Relaxed structures: C2/c BiVO4(11-1) on I41/a AgTcO4(101)

1 cell of BiVO4(11-1) on 1 of AgTcO4(101), with [101] along [010]; the film is strained by +2.1% and −0.5% in the plane and −0.8% along its normal. The learned potential PET-MAD placed the film on the substrate, for up to three pairs of terminations. DFT then relaxed up to 6 Å on each side of the interface, with the rest of the substrate held and the rest of the film rigid, and the same atoms of each slab alone.

The interface (10 Ag, 8 Bi, 72 O, 10 Tc and 8 V atoms), relaxed in r2SCAN+rVV10:
108
Lattice="5.2266 0 0 2.6133 6.2914 0 0 0 56" pbc="T T F"
O 6.658 3.665 7.299
O 3.078 1.431 7.618
Ag 5.212 5.509 7.709
O 0.536 0.535 8.228
Tc 2.506 2.866 8.369
O 3.871 3.893 8.673
O 6.644 5.238 9.625
Tc 5.187 0.216 9.805
O 1.725 2.483 9.864
O 4.378 1.579 10.498
O 3.896 5.998 10.806
Ag 5.159 3.859 10.98
Ag 2.564 1.347 12.114
O 6.62 5.563 12.312
O 3.343 3.596 12.664
O 5.957 2.751 13.05
Tc 2.613 4.984 13.379
O 3.84 6.166 13.642
O 4 1.199 14.304
Tc 5.227 2.381 14.567
O 7.11 4.615 14.896
O 4.496 3.77 15.282
O 1.227 1.806 15.633
Ag 5.227 6.07 15.756
Ag 2.613 3.467 16.944
O 4 1.439 17.068
O 3.343 5.767 17.418
O 5.957 4.922 17.804
Tc 5.227 0.864 18.133
O 1.227 2.046 18.396
O 4 3.37 19.059
Tc 5.227 4.552 19.322
O 4.497 0.495 19.65
O 4.497 5.941 20.036
O 6.453 3.977 20.387
Ag 2.613 1.949 20.51
Ag 2.613 5.638 21.699
O 4 3.61 21.822
O 0.73 1.647 22.173
O 3.343 0.801 22.559
Tc 5.227 3.035 22.887
O 6.453 4.217 23.15
O 4 5.541 23.813
Tc 2.613 0.432 24.076
O 4.496 2.666 24.404
O 1.883 1.82 24.791
O 6.453 6.146 25.148
Ag 2.608 4.112 25.291
Ag 5.223 1.49 26.489
O 3.997 5.76 26.601
O 5.928 3.777 26.962
O 3.295 2.917 27.346
Tc 5.216 5.177 27.678
O 3.85 0.043 27.937
O 1.419 1.329 28.649
Tc 2.627 2.534 28.889
O 4.48 4.805 29.198
O 1.882 3.922 29.604
O 3.933 2.014 29.897
Ag 2.669 6.287 30.284
O 1.544 1.66 31.43
Bi 5.252 3.674 31.524
O 5.926 5.87 31.753
O 3.357 4.885 32.16
V 2.69 0.999 32.471
O 4.045 2.089 32.748
O 6.481 3.567 33.399
V 2.624 4.641 33.679
O 1.913 0.715 34.016
O 7.152 6.028 34.456
O 3.872 4.086 34.686
Bi 5.301 1.943 34.827
Bi 5.286 5.689 35.973
O 6.644 3.553 36.13
O 3.4 1.621 36.369
O 0.81 0.707 36.752
V 2.686 2.998 37.136
O 3.966 4.115 37.415
O 6.631 5.557 38.01
V 5.299 0.381 38.291
O 1.947 2.671 38.673
O 4.563 1.74 39.085
O 3.967 6.126 39.302
Bi 5.298 4.01 39.463
Bi 2.687 1.427 40.599
O 6.631 5.602 40.763
O 3.425 3.696 40.977
O 6.038 2.763 41.388
V 2.688 5.054 41.772
O 3.967 6.171 42.051
O 4.019 1.321 42.646
V 5.3 2.437 42.926
O 7.175 4.727 43.309
O 4.565 3.796 43.721
O 1.329 1.861 43.923
Bi 5.292 5.983 44.086
Bi 2.654 3.487 45.264
O 4.177 1.364 45.364
O 3.427 5.661 45.619
O 6.044 4.638 46.084
V 5.369 0.777 46.382
O 1.575 1.811 46.664
O 3.779 3.372 47.363
V 5.218 4.396 47.633
O 4.603 0.623 47.879
O 4.71 5.873 48.306
Bi 2.717 1.709 48.487
O 6.185 3.597 48.692

The slab of I41/a AgTcO4(101) alone (10 Ag, 40 O and 10 Tc atoms), relaxed in r2SCAN+rVV10:
60
Lattice="5.2266 0 0 2.6133 6.2914 0 0 0 36" pbc="T T F"
O 6.658 3.665 6.571
O 3.078 1.431 6.891
Ag 5.212 5.509 6.981
O 0.536 0.535 7.5
Tc 2.506 2.866 7.641
O 3.871 3.893 7.945
O 6.644 5.238 8.897
Tc 5.187 0.216 9.077
O 1.725 2.483 9.136
O 4.378 1.579 9.77
O 3.896 5.998 10.078
Ag 5.159 3.859 10.252
Ag 2.564 1.347 11.386
O 6.62 5.563 11.584
O 3.343 3.596 11.936
O 5.957 2.751 12.322
Tc 2.613 4.984 12.651
O 3.84 6.166 12.914
O 4 1.199 13.576
Tc 5.227 2.381 13.839
O 7.11 4.615 14.168
O 4.496 3.77 14.554
O 1.227 1.806 14.905
Ag 5.227 6.07 15.028
Ag 2.613 3.467 16.216
O 4 1.439 16.34
O 3.343 5.767 16.69
O 5.957 4.922 17.076
Tc 5.227 0.864 17.405
O 1.227 2.046 17.668
O 4 3.37 18.331
Tc 5.227 4.552 18.594
O 4.497 0.495 18.922
O 4.497 5.941 19.308
O 6.453 3.977 19.659
Ag 2.613 1.949 19.782
Ag 2.613 5.638 20.971
O 4 3.61 21.094
O 0.73 1.647 21.445
O 3.343 0.801 21.831
Tc 5.227 3.035 22.159
O 6.453 4.217 22.422
O 4 5.541 23.085
Tc 2.613 0.432 23.348
O 4.496 2.666 23.676
O 1.883 1.82 24.062
O 6.446 6.137 24.414
Ag 2.649 4.09 24.592
Ag 5.283 1.551 25.744
O 3.953 5.724 25.904
O 6.067 3.828 26.239
O 3.486 2.937 26.836
Tc 5.263 5.203 26.916
O 3.82 0.171 27.095
O 1.362 1.512 28.037
Tc 2.717 2.55 28.336
O 4.67 4.896 28.488
Ag 2.623 6.212 29.036
O 2.135 3.98 29.089
O 3.804 1.765 29.406

The strained slab of C2/c BiVO4(11-1) alone (8 Bi, 32 O and 8 V atoms), relaxed in r2SCAN+rVV10:
48
Lattice="5.2266 0 0 2.6133 6.2914 0 0 0 30.72" pbc="T T F"
O 1.778 1.833 6.709
Bi 5.24 3.701 6.911
O 5.858 5.839 7.095
O 3.357 4.795 7.512
V 2.752 1.029 7.764
O 4.203 2.047 8.025
O 6.374 3.617 8.729
V 2.594 4.641 9.013
O 1.924 0.809 9.315
O 7.159 6.054 9.778
O 3.791 4.052 10.026
Bi 5.327 1.939 10.135
Bi 5.296 5.717 11.319
O 6.647 3.561 11.458
O 3.383 1.599 11.724
O 0.806 0.705 12.081
V 2.683 2.996 12.465
O 3.962 4.113 12.744
O 6.628 5.555 13.339
V 5.295 0.379 13.62
O 1.944 2.669 14.002
O 4.56 1.738 14.414
O 3.963 6.124 14.631
Bi 5.295 4.008 14.792
Bi 2.683 1.425 15.928
O 6.628 5.6 16.092
O 3.421 3.694 16.306
O 6.034 2.761 16.717
V 2.684 5.052 17.101
O 3.964 6.169 17.38
O 4.016 1.319 17.975
V 5.296 2.435 18.256
O 7.172 4.725 18.638
O 4.561 3.794 19.05
O 1.325 1.859 19.252
Bi 5.288 5.981 19.415
Bi 2.65 3.485 20.593
O 4.174 1.362 20.693
O 3.424 5.659 20.948
O 6.041 4.636 21.413
V 5.365 0.775 21.711
O 1.572 1.809 21.993
O 3.775 3.37 22.692
V 5.214 4.394 22.962
O 4.599 0.621 23.208
O 4.706 5.871 23.635
Bi 2.713 1.707 23.816
O 6.181 3.595 24.021

The interface (10 Ag, 8 Bi, 72 O, 10 Tc and 8 V atoms), relaxed in r2SCAN+rVV10:
108
Lattice="5.2266 0 0 2.6133 6.2914 0 0 0 57.6" pbc="T T F"
O 0.457 0.735 6.625
O 6.588 5.299 7.947
Tc 5.094 0.298 8.133
O 4.348 1.703 8.869
O 3.834 6.082 9.111
Ag 5.14 3.975 9.311
Ag 2.58 1.335 10.498
O 6.587 5.572 10.678
O 3.331 3.619 10.969
O 5.965 2.755 11.388
Tc 2.596 4.992 11.724
O 3.828 6.172 11.976
O 3.999 1.218 12.648
Tc 5.235 2.388 12.913
O 7.11 4.615 13.252
O 4.496 3.77 13.638
O 1.227 1.806 13.989
Ag 5.227 6.07 14.112
Ag 2.613 3.467 15.301
O 4 1.439 15.424
O 3.343 5.767 15.775
O 5.957 4.922 16.161
Tc 5.227 0.864 16.489
O 1.227 2.046 16.752
O 4 3.37 17.415
Tc 5.227 4.552 17.678
O 4.497 0.495 18.007
O 4.497 5.941 18.393
O 6.453 3.977 18.744
Ag 2.613 1.949 18.867
Ag 2.613 5.638 20.055
O 4 3.61 20.178
O 0.73 1.647 20.529
O 3.343 0.801 20.915
Tc 5.227 3.035 21.244
O 6.453 4.217 21.507
O 4 5.541 22.17
Tc 2.613 0.432 22.432
O 4.496 2.666 22.761
O 1.883 1.82 23.147
O 6.453 6.148 23.498
Ag 2.613 4.12 23.621
Ag 5.227 1.518 24.81
O 4 5.781 24.933
O 5.957 3.818 25.284
O 3.347 2.953 25.704
Tc 5.214 5.196 26.012
O 3.828 0.088 26.281
O 1.374 1.406 26.943
Tc 2.61 2.576 27.221
O 4.478 4.815 27.528
O 1.874 3.959 27.948
O 3.819 1.998 28.312
Ag 2.597 6.229 28.399
Ag 5.242 3.518 29.623
O 1.298 1.449 29.745
O 5.997 5.774 29.963
Tc 2.589 0.829 30.756
O 3.672 2.108 31.123
O 1.864 0.222 32.145
O 7.03 6.03 33.612
Bi 3.591 4.147 33.841
O 2.954 2.015 34.093
O 5.478 3.039 34.408
V 3.451 0.513 34.705
O 4.625 5.773 34.984
O 2.423 4.235 35.656
V 6.228 3.178 35.923
O 4.293 0.725 36.244
O 1.666 1.77 36.701
O 5.018 3.749 36.934
Bi 3.494 5.882 37.071
Bi 3.524 2.11 38.244
O 2.167 4.257 38.39
O 5.437 6.223 38.65
O 5.399 0.827 39.012
V 6.136 4.827 39.395
O 4.856 3.711 39.675
O 2.191 2.269 40.27
V 0.91 1.153 40.55
O 6.875 5.155 40.933
O 4.259 6.085 41.345
O 4.855 1.7 41.561
Bi 3.524 3.816 41.722
Bi 3.522 0.108 42.858
O 2.19 2.224 43.022
O 5.397 4.13 43.236
O 2.784 5.063 43.648
V 6.134 2.772 44.031
O 4.854 1.655 44.311
O 2.189 0.214 44.906
V 3.522 5.389 45.186
O 1.647 3.099 45.569
O 4.257 4.03 45.98
O 7.493 5.965 46.183
Bi 3.53 1.843 46.345
Bi 6.168 4.339 47.523
O 2.031 0.17 47.624
O 5.394 2.165 47.878
O 2.778 3.188 48.343
V 0.84 0.757 48.642
O 7.246 6.015 48.923
O 5.043 4.454 49.622
V 3.604 3.43 49.892
O 1.606 0.911 50.139
O 4.112 1.953 50.566
Bi 6.105 6.117 50.746
O 2.637 4.229 50.952

The slab of I41/a AgTcO4(101) alone (10 Ag, 40 O and 10 Tc atoms), relaxed in r2SCAN+rVV10:
60
Lattice="5.2266 0 0 2.6133 6.2914 0 0 0 40.32" pbc="T T F"
O 0.457 0.735 7.322
O 6.588 5.299 8.644
Tc 5.094 0.298 8.83
O 4.348 1.703 9.566
O 3.834 6.082 9.808
Ag 5.14 3.975 10.008
Ag 2.58 1.335 11.194
O 6.587 5.572 11.375
O 3.331 3.619 11.666
O 5.965 2.755 12.084
Tc 2.596 4.992 12.42
O 3.828 6.172 12.673
O 3.999 1.218 13.344
Tc 5.235 2.388 13.609
O 7.11 4.615 13.949
O 4.496 3.77 14.335
O 1.227 1.806 14.686
Ag 5.227 6.07 14.809
Ag 2.613 3.467 15.998
O 4 1.439 16.121
O 3.343 5.767 16.472
O 5.957 4.922 16.858
Tc 5.227 0.864 17.186
O 1.227 2.046 17.449
O 4 3.37 18.112
Tc 5.227 4.552 18.375
O 4.497 0.495 18.703
O 4.497 5.941 19.089
O 6.453 3.977 19.44
Ag 2.613 1.949 19.563
Ag 2.613 5.638 20.752
O 4 3.61 20.875
O 0.73 1.647 21.226
O 3.343 0.801 21.612
Tc 5.227 3.035 21.941
O 6.453 4.217 22.203
O 4 5.541 22.866
Tc 2.613 0.432 23.129
O 4.496 2.666 23.458
O 1.883 1.82 23.844
O 6.453 6.148 24.195
Ag 2.613 4.12 24.318
Ag 5.227 1.518 25.506
O 4 5.781 25.63
O 5.957 3.818 25.98
O 3.34 2.979 26.379
Tc 5.222 5.202 26.705
O 3.84 0.089 26.958
O 1.386 1.414 27.641
Tc 2.622 2.591 27.902
O 4.5 4.835 28.234
O 1.898 3.971 28.655
O 3.854 2 28.949
Ag 2.651 6.263 29.098
Ag 5.3 3.603 30.305
O 1.389 1.505 30.493
O 6.107 5.873 30.713
Tc 2.751 0.987 31.458
O 3.866 2.278 31.663
O 2.174 0.528 32.963
